Relaxed structures from a DFT study of the ligand transfer O* + TiF4 → O-TiF3* + F*, which hands F to a top Zn atom (originally bonded to 3 O) on bare wurtzite ZnO(10-10)

They can include metastable forms and reference structures, such as a clean host or a free molecule. Learned potentials proposed many of the starting structures, and made any amorphous part.

A slab (F4O64TiZn64), relaxed in r2SCAN+rVV10 with the first 64 atoms held:
133
Lattice="12.232 0 0 -5.4269 10.9622 0 0 0 25" pbc="T T F"
O 2.527 0.332 6
O 8.643 0.332 6
O 4.228 3.072 6
O 10.344 3.072 6
O -0.187 5.813 6
O 5.929 5.813 6
O 1.514 8.554 6
O 7.63 8.554 6
Zn 0.992 1.289 6.344
Zn 7.108 1.289 6.344
Zn 2.693 4.03 6.344
Zn 8.809 4.03 6.344
Zn -1.722 6.77 6.344
Zn 4.394 6.77 6.344
Zn -0.02 9.511 6.344
Zn 6.096 9.511 6.344
Zn 3.892 1.382 6.815
Zn 10.008 1.382 6.815
Zn -0.522 4.123 6.815
Zn 5.593 4.123 6.815
Zn 1.179 6.863 6.815
Zn 7.295 6.863 6.815
Zn -3.236 9.604 6.815
Zn 2.88 9.604 6.815
O 5.562 0.35 6.964
O 11.678 0.35 6.964
O 1.147 3.091 6.964
O 7.263 3.091 6.964
O 2.848 5.832 6.964
O 8.964 5.832 6.964
O -1.566 8.572 6.964
O 4.55 8.572 6.964
O 3.349 1.715 8.765
O 9.465 1.715 8.765
O -1.066 4.455 8.765
O 5.05 4.455 8.765
O 0.635 7.196 8.765
O 6.751 7.196 8.765
O -3.779 9.936 8.765
O 2.336 9.936 8.765
Zn 6.102 0.01 8.878
Zn 12.218 0.01 8.878
Zn 1.687 2.75 8.878
Zn 7.803 2.75 8.878
Zn 3.389 5.491 8.878
Zn 9.505 5.491 8.878
Zn -1.026 8.231 8.878
Zn 5.09 8.231 8.878
Zn 3.021 0.02 9.675
Zn 9.136 0.02 9.675
Zn 4.722 2.76 9.675
Zn 10.838 2.76 9.675
Zn 0.307 5.501 9.675
Zn 6.423 5.501 9.675
Zn 2.008 8.242 9.675
Zn 8.124 8.242 9.675
O 0.285 1.722 9.758
O 6.401 1.722 9.758
O 1.986 4.463 9.758
O 8.102 4.463 9.758
O -2.428 7.203 9.758
O 3.688 7.203 9.758
O -0.727 9.944 9.758
O 5.389 9.944 9.758
O 2.5 0.345 11.555
O 8.618 0.35 11.563
Zn 0.835 1.379 11.612
Zn 6.935 1.387 11.637
O 4.188 3.076 11.566
O 10.302 3.094 11.556
Zn 2.526 4.136 11.633
Zn 8.624 4.137 11.64
O -0.217 5.821 11.563
O 5.892 5.833 11.563
Zn -1.893 6.871 11.637
O 1.492 8.564 11.563
O 7.607 8.583 11.566
Zn -0.187 9.607 11.637
Zn 5.92 9.603 11.632
Zn 4.212 6.876 11.651
Zn 5.584 4.118 12.446
Zn 7.292 6.87 12.446
O 5.572 0.336 12.543
O 11.674 0.363 12.528
Zn 3.903 1.349 12.467
Zn 10.002 1.398 12.456
O 1.127 3.079 12.528
O 7.253 3.086 12.542
Zn -0.543 4.116 12.456
O 8.958 5.833 12.542
Zn 1.177 6.856 12.452
O -1.555 8.559 12.543
Zn -3.205 9.604 12.467
Zn 2.882 9.604 12.453
O 2.843 5.82 12.565
O 4.552 8.572 12.566
O 3.339 1.701 14.35
O -3.769 9.954 14.35
O 9.481 1.7 14.363
Zn 1.733 2.789 14.381
O -1.045 4.45 14.363
O 5.058 4.456 14.367
O 0.627 7.207 14.361
O 6.758 7.191 14.367
O 2.324 9.942 14.361
Zn 6.775 10.912 14.38
Zn 6.059 0.006 14.502
Zn 7.783 2.728 14.479
Zn -2.719 5.516 14.479
Zn 3.386 5.488 14.524
Zn 5.091 8.231 14.524
Zn -1.043 8.268 14.502
Zn 4.875 2.647 14.984
Zn 0.474 5.421 15.003
Zn 6.626 5.377 14.972
Zn 2.171 8.143 14.986
Zn -3.934 8.159 14.984
Zn 3.859 10.869 15.003
Zn 10.795 2.788 15.205
O 0.314 1.703 15.322
O 6.422 1.698 15.306
O 1.997 4.42 15.309
O 8.174 4.416 15.279
O -2.398 7.192 15.306
O 3.71 7.188 15.32
O -0.727 9.942 15.32
O 5.432 9.95 15.309
Zn -2.307 10.923 15.261
F 2.1 0.594 16.88
Ti 0.503 1.585 17.186
F -1.151 2.607 17.161
F 11.984 0.282 18.092
F 1.332 2.84 18.09

A slab (F4O64TiZn64), relaxed in r2SCAN+rVV10 with the first 64 atoms held:
133
Lattice="12.232 0 0 -5.4269 10.9622 0 0 0 25" pbc="T T F"
O 2.527 0.332 6
O 8.643 0.332 6
O 4.228 3.072 6
O 10.344 3.072 6
O -0.187 5.813 6
O 5.929 5.813 6
O 1.514 8.554 6
O 7.63 8.554 6
Zn 0.992 1.289 6.344
Zn 7.108 1.289 6.344
Zn 2.693 4.03 6.344
Zn 8.809 4.03 6.344
Zn -1.722 6.77 6.344
Zn 4.394 6.77 6.344
Zn -0.02 9.511 6.344
Zn 6.096 9.511 6.344
Zn 3.892 1.382 6.815
Zn 10.008 1.382 6.815
Zn -0.522 4.123 6.815
Zn 5.593 4.123 6.815
Zn 1.179 6.863 6.815
Zn 7.295 6.863 6.815
Zn -3.236 9.604 6.815
Zn 2.88 9.604 6.815
O 5.562 0.35 6.964
O 11.678 0.35 6.964
O 1.147 3.091 6.964
O 7.263 3.091 6.964
O 2.848 5.832 6.964
O 8.964 5.832 6.964
O -1.566 8.572 6.964
O 4.55 8.572 6.964
O 3.349 1.715 8.765
O 9.465 1.715 8.765
O -1.066 4.455 8.765
O 5.05 4.455 8.765
O 0.635 7.196 8.765
O 6.751 7.196 8.765
O -3.779 9.936 8.765
O 2.336 9.936 8.765
Zn 6.102 0.01 8.878
Zn 12.218 0.01 8.878
Zn 1.687 2.75 8.878
Zn 7.803 2.75 8.878
Zn 3.389 5.491 8.878
Zn 9.505 5.491 8.878
Zn -1.026 8.231 8.878
Zn 5.09 8.231 8.878
Zn 3.021 0.02 9.675
Zn 9.136 0.02 9.675
Zn 4.722 2.76 9.675
Zn 10.838 2.76 9.675
Zn 0.307 5.501 9.675
Zn 6.423 5.501 9.675
Zn 2.008 8.242 9.675
Zn 8.124 8.242 9.675
O 0.285 1.722 9.758
O 6.401 1.722 9.758
O 1.986 4.463 9.758
O 8.102 4.463 9.758
O -2.428 7.203 9.758
O 3.688 7.203 9.758
O -0.727 9.944 9.758
O 5.389 9.944 9.758
O 8.564 0.334 11.535
O 10.307 3.138 11.535
O 2.51 0.332 11.563
Zn 0.889 1.426 11.58
Zn 6.901 1.401 11.644
O 4.169 3.067 11.575
Zn 8.61 4.151 11.644
O -0.198 5.786 11.588
O 5.903 5.864 11.574
Zn -1.88 6.833 11.631
O 1.533 8.571 11.589
O 7.622 8.564 11.564
Zn 5.921 9.531 11.581
Zn -0.154 9.612 11.633
Zn 2.5 4.129 11.665
Zn 4.212 6.894 11.666
O 11.616 0.382 12.31
Zn 9.944 1.42 12.351
Zn 5.552 4.146 12.443
Zn -3.14 9.543 12.435
Zn 3.891 1.348 12.51
O 7.219 3.11 12.522
Zn -0.544 4.093 12.516
Zn 1.176 6.863 12.462
Zn 7.321 6.875 12.508
O -1.496 8.519 12.519
Zn 2.893 9.637 12.516
O 5.569 0.33 12.571
O 1.13 3.054 12.619
O 2.848 5.825 12.577
O 8.977 5.822 12.57
O 4.568 8.595 12.62
Zn -5.332 10.901 13.97
O 9.443 1.729 14.208
O -3.734 9.911 14.275
O 3.329 1.684 14.402
O 5.031 4.468 14.371
O 0.636 7.198 14.381
O 6.774 7.229 14.401
Zn 6.09 0.001 14.528
Zn 1.677 2.704 14.548
Zn 7.78 2.76 14.454
O -1.07 4.357 14.459
Zn 3.359 5.505 14.544
Zn 9.497 5.5 14.525
Zn -1.066 8.253 14.496
O 2.426 9.984 14.461
Zn 5.127 8.258 14.55
Zn 4.878 2.652 14.978
Zn 0.441 5.403 15.004
Zn 6.589 5.414 14.979
Zn 2.161 8.163 15.004
Zn 9.302 0.069 15.161
Zn 10.872 2.592 15.156
O 0.246 1.474 15.29
O 6.432 1.711 15.295
O 1.975 4.414 15.323
O 8.119 4.434 15.295
O -2.409 7.189 15.306
O 3.728 7.229 15.324
Zn -3.977 8.204 15.277
O -0.713 9.929 15.308
O 5.592 10.085 15.29
Zn -2.314 10.888 15.278
Ti 12.169 0.035 16.635
F 10.38 1.146 16.681
F 1.839 0.309 16.798
F 7.342 9.171 16.794
F 11.917 0.187 18.362

A slab (F4O64TiZn64), relaxed in r2SCAN+rVV10 with the first 64 atoms held:
133
Lattice="12.232 0 0 -5.4269 10.9622 0 0 0 25" pbc="T T F"
O 2.527 0.332 6
O 8.643 0.332 6
O 4.228 3.072 6
O 10.344 3.072 6
O -0.187 5.813 6
O 5.929 5.813 6
O 1.514 8.554 6
O 7.63 8.554 6
Zn 0.992 1.289 6.344
Zn 7.108 1.289 6.344
Zn 2.693 4.03 6.344
Zn 8.809 4.03 6.344
Zn -1.722 6.77 6.344
Zn 4.394 6.77 6.344
Zn -0.02 9.511 6.344
Zn 6.096 9.511 6.344
Zn 3.892 1.382 6.815
Zn 10.008 1.382 6.815
Zn -0.522 4.123 6.815
Zn 5.593 4.123 6.815
Zn 1.179 6.863 6.815
Zn 7.295 6.863 6.815
Zn -3.236 9.604 6.815
Zn 2.88 9.604 6.815
O 5.562 0.35 6.964
O 11.678 0.35 6.964
O 1.147 3.091 6.964
O 7.263 3.091 6.964
O 2.848 5.832 6.964
O 8.964 5.832 6.964
O -1.566 8.572 6.964
O 4.55 8.572 6.964
O 3.349 1.715 8.765
O 9.465 1.715 8.765
O -1.066 4.455 8.765
O 5.05 4.455 8.765
O 0.635 7.196 8.765
O 6.751 7.196 8.765
O -3.779 9.936 8.765
O 2.336 9.936 8.765
Zn 6.102 0.01 8.878
Zn 12.218 0.01 8.878
Zn 1.687 2.75 8.878
Zn 7.803 2.75 8.878
Zn 3.389 5.491 8.878
Zn 9.505 5.491 8.878
Zn -1.026 8.231 8.878
Zn 5.09 8.231 8.878
Zn 3.021 0.02 9.675
Zn 9.136 0.02 9.675
Zn 4.722 2.76 9.675
Zn 10.838 2.76 9.675
Zn 0.307 5.501 9.675
Zn 6.423 5.501 9.675
Zn 2.008 8.242 9.675
Zn 8.124 8.242 9.675
O 0.285 1.722 9.758
O 6.401 1.722 9.758
O 1.986 4.463 9.758
O 8.102 4.463 9.758
O -2.428 7.203 9.758
O 3.688 7.203 9.758
O -0.727 9.944 9.758
O 5.389 9.944 9.758
O 8.604 0.393 11.537
O 1.443 8.557 11.54
O 2.47 0.356 11.566
Zn 6.914 1.418 11.648
O 10.327 3.038 11.587
O 4.212 3.131 11.579
Zn 8.648 4.086 11.632
O -0.182 5.824 11.582
O 5.903 5.814 11.551
Zn 4.218 6.813 11.597
Zn -1.857 6.875 11.631
O 7.617 8.574 11.551
Zn -0.216 9.627 11.645
Zn 5.968 9.638 11.6
Zn 0.776 1.382 11.672
Zn 2.512 4.143 11.662
Zn 3.863 1.415 12.444
Zn 7.381 6.798 12.357
O 4.502 8.59 12.373
Zn 2.836 9.633 12.362
O 5.523 0.372 12.523
Zn 9.981 1.348 12.525
Zn -0.527 4.113 12.457
Zn 5.614 4.146 12.53
O 9.03 5.781 12.514
Zn 1.194 6.879 12.49
Zn -3.237 9.607 12.469
O 11.655 0.306 12.638
O 1.143 3.081 12.57
O 7.269 3.09 12.582
O 2.862 5.844 12.605
O -1.575 8.566 12.56
Zn 5.169 8.192 14.107
O 6.813 7.2 14.189
O 2.325 9.977 14.214
O 3.344 1.742 14.371
O -1.068 4.43 14.379
O 5.071 4.546 14.435
O 0.693 7.217 14.423
O -3.795 9.931 14.392
Zn 6.089 0.051 14.459
O 9.449 1.63 14.464
Zn 1.655 2.747 14.534
Zn 7.794 2.776 14.548
Zn 3.386 5.54 14.55
Zn 9.475 5.469 14.485
Zn -1.02 8.232 14.506
Zn 6.729 10.887 14.603
Zn -1.245 2.634 15.011
Zn 4.878 2.723 14.994
Zn 0.45 5.407 15.007
Zn -3.921 8.103 14.969
Zn -2.237 10.893 14.979
Zn 2.114 8.299 15.102
Zn 6.559 5.549 15.246
Zn 3.788 10.81 15.162
O 0.288 1.65 15.324
O 6.398 1.724 15.304
O 2.014 4.468 15.314
O 8.091 4.481 15.316
O -2.375 7.157 15.294
O 3.798 7.346 15.293
O -0.688 9.936 15.277
O 5.35 9.672 15.384
F 6.007 6.944 16.711
F 3.097 9.478 16.744
Ti 4.642 8.253 16.918
F 5.587 9.24 18.043
F 3.679 7.317 18.056

A slab (F4O64TiZn64), relaxed in r2SCAN+rVV10 with the first 64 atoms held:
133
Lattice="12.232 0 0 -5.4269 10.9622 0 0 0 25" pbc="T T F"
O 2.527 0.332 6
O 8.643 0.332 6
O 4.228 3.072 6
O 10.344 3.072 6
O -0.187 5.813 6
O 5.929 5.813 6
O 1.514 8.554 6
O 7.63 8.554 6
Zn 0.992 1.289 6.344
Zn 7.108 1.289 6.344
Zn 2.693 4.03 6.344
Zn 8.809 4.03 6.344
Zn -1.722 6.77 6.344
Zn 4.394 6.77 6.344
Zn -0.02 9.511 6.344
Zn 6.096 9.511 6.344
Zn 3.892 1.382 6.815
Zn 10.008 1.382 6.815
Zn -0.522 4.123 6.815
Zn 5.593 4.123 6.815
Zn 1.179 6.863 6.815
Zn 7.295 6.863 6.815
Zn -3.236 9.604 6.815
Zn 2.88 9.604 6.815
O 5.562 0.35 6.964
O 11.678 0.35 6.964
O 1.147 3.091 6.964
O 7.263 3.091 6.964
O 2.848 5.832 6.964
O 8.964 5.832 6.964
O -1.566 8.572 6.964
O 4.55 8.572 6.964
O 3.349 1.715 8.765
O 9.465 1.715 8.765
O -1.066 4.455 8.765
O 5.05 4.455 8.765
O 0.635 7.196 8.765
O 6.751 7.196 8.765
O -3.779 9.936 8.765
O 2.336 9.936 8.765
Zn 6.102 0.01 8.878
Zn 12.218 0.01 8.878
Zn 1.687 2.75 8.878
Zn 7.803 2.75 8.878
Zn 3.389 5.491 8.878
Zn 9.505 5.491 8.878
Zn -1.026 8.231 8.878
Zn 5.09 8.231 8.878
Zn 3.021 0.02 9.675
Zn 9.136 0.02 9.675
Zn 4.722 2.76 9.675
Zn 10.838 2.76 9.675
Zn 0.307 5.501 9.675
Zn 6.423 5.501 9.675
Zn 2.008 8.242 9.675
Zn 8.124 8.242 9.675
O 0.285 1.722 9.758
O 6.401 1.722 9.758
O 1.986 4.463 9.758
O 8.102 4.463 9.758
O -2.428 7.203 9.758
O 3.688 7.203 9.758
O -0.727 9.944 9.758
O 5.389 9.944 9.758
O 2.523 0.344 11.543
O 7.579 8.605 11.52
O 8.608 0.375 11.571
Zn 0.836 1.357 11.636
O 4.219 3.039 11.601
O 10.329 3.114 11.571
Zn 2.547 4.104 11.634
Zn 8.622 4.067 11.577
O -0.203 5.786 11.577
O 5.886 5.831 11.583
Zn -1.818 6.888 11.563
Zn 4.199 6.88 11.642
O 1.484 8.544 11.579
Zn 5.91 9.65 11.645
Zn 6.918 1.404 11.664
Zn -0.186 9.613 11.661
O 8.86 5.893 12.293
Zn -3.199 9.576 12.408
O 11.652 0.377 12.534
Zn 10.008 1.414 12.491
Zn -0.436 4.053 12.488
Zn 5.586 4.115 12.46
O 2.858 5.8 12.55
Zn 1.18 6.825 12.496
Zn 7.211 6.971 12.462
O 4.553 8.57 12.549
Zn 2.877 9.614 12.453
O 5.566 0.345 12.575
Zn 3.858 1.33 12.561
O 1.207 3.037 12.557
O 7.285 3.117 12.62
O -1.544 8.505 12.584
Zn -2.638 5.469 13.92
O -3.793 9.914 14.189
O 9.475 1.765 14.397
O 5.117 4.436 14.418
O -1.072 4.465 14.352
O 0.619 7.146 14.399
O 6.857 7.249 14.436
O 2.329 9.955 14.368
Zn 0.018 0.018 14.467
Zn 6.057 0.022 14.546
O 3.332 1.584 14.489
Zn 1.691 2.704 14.528
Zn 7.824 2.762 14.541
Zn 3.383 5.47 14.495
Zn -1.027 8.204 14.519
Zn 5.104 8.248 14.5
Zn 4.826 2.614 15.027
Zn 6.589 5.461 14.967
Zn 2.167 8.139 14.962
Zn 3.888 10.901 14.971
O 0.298 1.694 15.312
O 6.442 1.752 15.334
Zn -1.258 2.686 15.268
O 2.042 4.408 15.299
O 8.31 4.646 15.329
Zn 0.463 5.386 15.251
O -2.493 6.921 15.329
O 3.726 7.18 15.259
Zn -4.012 8.339 15.323
O -0.716 9.882 15.294
O 5.429 9.942 15.28
Zn -2.408 10.737 15.334
Ti -2.589 5.455 16.515
F -3.343 9.506 16.693
F 10.117 3.638 16.855
F -0.752 5.756 16.871
F 8.675 6.034 17.851

A slab (F4O64TiZn64), relaxed in r2SCAN+rVV10 with the first 64 atoms held:
133
Lattice="12.232 0 0 -5.4269 10.9622 0 0 0 25" pbc="T T F"
O 2.527 0.332 6
O 8.643 0.332 6
O 4.228 3.072 6
O 10.344 3.072 6
O -0.187 5.813 6
O 5.929 5.813 6
O 1.514 8.554 6
O 7.63 8.554 6
Zn 0.992 1.289 6.344
Zn 7.108 1.289 6.344
Zn 2.693 4.03 6.344
Zn 8.809 4.03 6.344
Zn -1.722 6.77 6.344
Zn 4.394 6.77 6.344
Zn -0.02 9.511 6.344
Zn 6.096 9.511 6.344
Zn 3.892 1.382 6.815
Zn 10.008 1.382 6.815
Zn -0.522 4.123 6.815
Zn 5.593 4.123 6.815
Zn 1.179 6.863 6.815
Zn 7.295 6.863 6.815
Zn -3.236 9.604 6.815
Zn 2.88 9.604 6.815
O 5.562 0.35 6.964
O 11.678 0.35 6.964
O 1.147 3.091 6.964
O 7.263 3.091 6.964
O 2.848 5.832 6.964
O 8.964 5.832 6.964
O -1.566 8.572 6.964
O 4.55 8.572 6.964
O 3.349 1.715 8.765
O 9.465 1.715 8.765
O -1.066 4.455 8.765
O 5.05 4.455 8.765
O 0.635 7.196 8.765
O 6.751 7.196 8.765
O -3.779 9.936 8.765
O 2.336 9.936 8.765
Zn 6.102 0.01 8.878
Zn 12.218 0.01 8.878
Zn 1.687 2.75 8.878
Zn 7.803 2.75 8.878
Zn 3.389 5.491 8.878
Zn 9.505 5.491 8.878
Zn -1.026 8.231 8.878
Zn 5.09 8.231 8.878
Zn 3.021 0.02 9.675
Zn 9.136 0.02 9.675
Zn 4.722 2.76 9.675
Zn 10.838 2.76 9.675
Zn 0.307 5.501 9.675
Zn 6.423 5.501 9.675
Zn 2.008 8.242 9.675
Zn 8.124 8.242 9.675
O 0.285 1.722 9.758
O 6.401 1.722 9.758
O 1.986 4.463 9.758
O 8.102 4.463 9.758
O -2.428 7.203 9.758
O 3.688 7.203 9.758
O -0.727 9.944 9.758
O 5.389 9.944 9.758
O 8.605 0.397 11.535
O 1.437 8.553 11.535
O 2.466 0.327 11.574
Zn 6.91 1.413 11.644
O 10.334 3.044 11.588
O 4.202 3.123 11.574
Zn 8.652 4.093 11.632
O -0.169 5.83 11.588
O 5.92 5.822 11.563
Zn 4.221 6.792 11.58
Zn -1.854 6.873 11.632
O 7.615 8.552 11.563
Zn -0.226 9.622 11.644
Zn 5.993 9.647 11.58
Zn 0.796 1.387 11.666
Zn 2.512 4.151 11.666
O 4.488 8.604 12.309
Zn 3.851 1.405 12.441
Zn 7.391 6.8 12.435
Zn 2.816 9.641 12.351
O 5.519 0.37 12.52
Zn 9.986 1.351 12.516
Zn -0.525 4.121 12.462
Zn 5.62 4.135 12.509
O 9.037 5.779 12.518
Zn 1.194 6.893 12.517
Zn -3.239 9.571 12.51
O 11.661 0.312 12.621
O 1.147 3.084 12.577
O 7.277 3.083 12.57
O 2.868 5.853 12.619
O -1.559 8.554 12.571
Zn 5.199 8.164 13.971
O 2.315 9.951 14.207
O 6.796 7.17 14.275
O 3.335 1.725 14.372
O -1.066 4.457 14.382
O 5.072 4.487 14.403
O -3.798 9.905 14.403
Zn 6.078 0.022 14.45
O 9.465 1.62 14.46
Zn 1.665 2.761 14.544
Zn 7.803 2.762 14.526
Zn 3.425 5.518 14.55
Zn 9.465 5.513 14.496
O 0.724 7.241 14.461
Zn -1.036 8.224 14.527
Zn 6.779 10.922 14.554
Zn -1.253 2.663 15.005
Zn 4.893 2.671 14.98
Zn 0.459 5.421 15.004
Zn -2.251 10.871 14.981
Zn 2.172 8.29 15.159
Zn 3.737 10.82 15.157
O 0.279 1.672 15.325
O 6.426 1.693 15.295
O 2.027 4.487 15.323
O 8.121 4.453 15.308
Zn 6.551 5.465 15.276
O -2.41 7.189 15.308
O 3.89 7.347 15.286
Zn -4.014 8.145 15.277
O 5.344 9.699 15.291
O -0.693 9.933 15.295
Ti 5.038 8.26 16.636
F 3.246 9.363 16.68
F 5.639 6.435 16.797
F 6.943 8.53 16.791
F 4.801 8.421 18.363

A slab (F4O64TiZn64), relaxed in r2SCAN+rVV10 with the first 64 atoms held:
133
Lattice="12.232 0 0 -5.4269 10.9622 0 0 0 25" pbc="T T F"
O 2.527 0.332 6
O 8.643 0.332 6
O 4.228 3.072 6
O 10.344 3.072 6
O -0.187 5.813 6
O 5.929 5.813 6
O 1.514 8.554 6
O 7.63 8.554 6
Zn 0.992 1.289 6.344
Zn 7.108 1.289 6.344
Zn 2.693 4.03 6.344
Zn 8.809 4.03 6.344
Zn -1.722 6.77 6.344
Zn 4.394 6.77 6.344
Zn -0.02 9.511 6.344
Zn 6.096 9.511 6.344
Zn 3.892 1.382 6.815
Zn 10.008 1.382 6.815
Zn -0.522 4.123 6.815
Zn 5.593 4.123 6.815
Zn 1.179 6.863 6.815
Zn 7.295 6.863 6.815
Zn -3.236 9.604 6.815
Zn 2.88 9.604 6.815
O 5.562 0.35 6.964
O 11.678 0.35 6.964
O 1.147 3.091 6.964
O 7.263 3.091 6.964
O 2.848 5.832 6.964
O 8.964 5.832 6.964
O -1.566 8.572 6.964
O 4.55 8.572 6.964
O 3.349 1.715 8.765
O 9.465 1.715 8.765
O -1.066 4.455 8.765
O 5.05 4.455 8.765
O 0.635 7.196 8.765
O 6.751 7.196 8.765
O -3.779 9.936 8.765
O 2.336 9.936 8.765
Zn 6.102 0.01 8.878
Zn 12.218 0.01 8.878
Zn 1.687 2.75 8.878
Zn 7.803 2.75 8.878
Zn 3.389 5.491 8.878
Zn 9.505 5.491 8.878
Zn -1.026 8.231 8.878
Zn 5.09 8.231 8.878
Zn 3.021 0.02 9.675
Zn 9.136 0.02 9.675
Zn 4.722 2.76 9.675
Zn 10.838 2.76 9.675
Zn 0.307 5.501 9.675
Zn 6.423 5.501 9.675
Zn 2.008 8.242 9.675
Zn 8.124 8.242 9.675
O 0.285 1.722 9.758
O 6.401 1.722 9.758
O 1.986 4.463 9.758
O 8.102 4.463 9.758
O -2.428 7.203 9.758
O 3.688 7.203 9.758
O -0.727 9.944 9.758
O 5.389 9.944 9.758
O 2.497 0.34 11.563
O 8.605 0.352 11.563
Zn 0.821 1.39 11.637
O 4.206 3.082 11.563
O 10.32 3.102 11.566
Zn 2.526 4.126 11.638
Zn 8.634 4.122 11.632
O -0.214 5.826 11.555
O 5.905 5.831 11.563
Zn -1.878 6.86 11.612
Zn 4.221 6.868 11.637
O 1.475 8.557 11.566
O 7.589 8.576 11.556
Zn -0.187 9.617 11.632
Zn 5.91 9.619 11.64
Zn 6.925 1.396 11.651
Zn 10.006 1.389 12.446
Zn 2.87 9.598 12.446
O 11.672 0.352 12.543
Zn 3.89 1.375 12.452
O 1.157 3.078 12.543
Zn -0.492 4.124 12.467
Zn 5.596 4.123 12.452
O 2.858 5.818 12.542
O 8.96 5.844 12.528
Zn 1.189 6.83 12.467
Zn 7.289 6.879 12.455
O -1.586 8.56 12.528
O 4.539 8.567 12.542
Zn -3.256 9.597 12.456
O 5.557 0.338 12.566
O 7.265 3.091 12.566
O -1.056 4.474 14.35
O 0.626 7.182 14.349
O 3.34 1.725 14.36
O 9.471 1.71 14.367
O 5.038 4.462 14.36
Zn 9.488 5.43 14.38
O 6.768 7.181 14.363
Zn -0.98 8.269 14.38
O -3.757 9.931 14.364
O 2.345 9.937 14.367
Zn -0.005 0.035 14.48
Zn 6.101 0.007 14.524
Zn 7.803 2.75 14.524
Zn 1.67 2.787 14.502
Zn 3.345 5.487 14.502
Zn 5.07 8.209 14.479
Zn -1.221 2.678 14.983
Zn 4.884 2.662 14.985
Zn 6.571 5.388 15.004
Zn 2.162 8.127 14.983
Zn -2.237 10.902 15.004
Zn 3.914 10.858 14.972
Zn 8.083 8.269 15.205
O 0.314 1.711 15.306
O 6.423 1.707 15.32
O 1.986 4.461 15.319
O 8.144 4.469 15.309
Zn 0.406 5.443 15.261
O -2.399 7.184 15.322
O 3.709 7.179 15.306
O -0.715 9.9 15.309
O 5.461 9.897 15.279
F -0.612 6.077 16.88
Ti -2.211 7.064 17.186
F -3.867 8.084 17.161
F 9.273 5.761 18.092
F -1.384 8.319 18.091

A slab (F4O64TiZn64), relaxed in r2SCAN+rVV10 with the first 64 atoms held:
133
Lattice="12.232 0 0 -5.4269 10.9622 0 0 0 25" pbc="T T F"
O 2.527 0.332 6
O 8.643 0.332 6
O 4.228 3.072 6
O 10.344 3.072 6
O -0.187 5.813 6
O 5.929 5.813 6
O 1.514 8.554 6
O 7.63 8.554 6
Zn 0.992 1.289 6.344
Zn 7.108 1.289 6.344
Zn 2.693 4.03 6.344
Zn 8.809 4.03 6.344
Zn -1.722 6.77 6.344
Zn 4.394 6.77 6.344
Zn -0.02 9.511 6.344
Zn 6.096 9.511 6.344
Zn 3.892 1.382 6.815
Zn 10.008 1.382 6.815
Zn -0.522 4.123 6.815
Zn 5.593 4.123 6.815
Zn 1.179 6.863 6.815
Zn 7.295 6.863 6.815
Zn -3.236 9.604 6.815
Zn 2.88 9.604 6.815
O 5.562 0.35 6.964
O 11.678 0.35 6.964
O 1.147 3.091 6.964
O 7.263 3.091 6.964
O 2.848 5.832 6.964
O 8.964 5.832 6.964
O -1.566 8.572 6.964
O 4.55 8.572 6.964
O 3.349 1.715 8.765
O 9.465 1.715 8.765
O -1.066 4.455 8.765
O 5.05 4.455 8.765
O 0.635 7.196 8.765
O 6.751 7.196 8.765
O -3.779 9.936 8.765
O 2.336 9.936 8.765
Zn 6.102 0.01 8.878
Zn 12.218 0.01 8.878
Zn 1.687 2.75 8.878
Zn 7.803 2.75 8.878
Zn 3.389 5.491 8.878
Zn 9.505 5.491 8.878
Zn -1.026 8.231 8.878
Zn 5.09 8.231 8.878
Zn 3.021 0.02 9.675
Zn 9.136 0.02 9.675
Zn 4.722 2.76 9.675
Zn 10.838 2.76 9.675
Zn 0.307 5.501 9.675
Zn 6.423 5.501 9.675
Zn 2.008 8.242 9.675
Zn 8.124 8.242 9.675
O 0.285 1.722 9.758
O 6.401 1.722 9.758
O 1.986 4.463 9.758
O 8.102 4.463 9.758
O -2.428 7.203 9.758
O 3.688 7.203 9.758
O -0.727 9.944 9.758
O 5.389 9.944 9.758
O 8.605 0.398 11.536
O 1.438 8.554 11.536
O 2.467 0.328 11.574
Zn 6.908 1.413 11.645
O 10.333 3.044 11.588
O 4.204 3.123 11.574
Zn 8.651 4.092 11.632
O -0.171 5.83 11.588
O 5.919 5.823 11.563
Zn 4.219 6.795 11.581
Zn -1.856 6.872 11.631
O 7.615 8.553 11.563
Zn -0.226 9.621 11.644
Zn 5.992 9.645 11.581
Zn 0.796 1.388 11.665
Zn 2.514 4.152 11.665
O 4.485 8.606 12.312
Zn 3.852 1.405 12.442
Zn 7.39 6.801 12.436
Zn 2.812 9.644 12.353
O 5.519 0.368 12.521
Zn 9.987 1.352 12.515
Zn -0.524 4.121 12.462
Zn 5.62 4.136 12.51
O 9.035 5.779 12.518
Zn 1.191 6.893 12.517
Zn -3.238 9.572 12.508
O 11.661 0.314 12.619
O 1.147 3.085 12.576
O 7.275 3.082 12.571
O 2.868 5.854 12.62
O -1.561 8.552 12.57
Zn 5.195 8.157 13.973
O 2.313 9.949 14.21
O 6.795 7.17 14.276
O 3.334 1.729 14.371
O -1.07 4.455 14.381
O 5.069 4.49 14.403
O -3.798 9.905 14.402
Zn 6.075 0.02 14.454
O 9.465 1.616 14.46
Zn 1.663 2.765 14.543
Zn 7.804 2.756 14.528
Zn 9.459 5.513 14.495
O 0.721 7.242 14.459
Zn -1.04 8.226 14.527
Zn 6.78 10.922 14.549
Zn 3.42 5.518 14.55
Zn -1.253 2.662 15.005
Zn 4.894 2.674 14.979
Zn 0.451 5.423 15.006
Zn -2.254 10.877 14.982
Zn 2.174 8.286 15.156
Zn 3.74 10.815 15.158
O 0.279 1.671 15.323
O 6.423 1.693 15.295
O 8.118 4.449 15.307
O 2.02 4.489 15.323
Zn 6.551 5.463 15.277
O -2.412 7.186 15.307
O 3.889 7.344 15.291
Zn -4.015 8.145 15.277
O 5.347 9.696 15.287
O -0.699 9.935 15.295
Ti 5.041 8.262 16.639
F 3.259 9.368 16.685
F 5.642 6.436 16.796
F 6.944 8.538 16.794
F 4.797 8.416 18.366
